Relaxed crystal structures

Nb2BeGe (P21/m), relaxed in r2SCAN:
{"group": "P2_1/m", "cell": {"a": 5.068, "b": 3.537, "c": 7.003, "beta": 110.36}, "sites": [["Nb", "2e", 0.1883, 0.25, 0.4283], ["Nb", "2e", 0.1992, 0.25, 0.9184], ["Be", "2e", 0.6546, 0.25, 0.2888], ["Ge", "2e", 0.6382, 0.25, 0.7827]]}

Nb2BeGe (Amm2), relaxed in r2SCAN:
{"group": "Amm2", "cell": {"a": 3.54, "b": 3.501, "c": 9.519}, "sites": [["Nb", "2a", 0, 0, 0.153], ["Nb", "2b", 0.5, 0, 0.8449], ["Ge", "2a", 0, 0, 0.4355], ["Be", "2b", 0.5, 0, 0.5805]]}
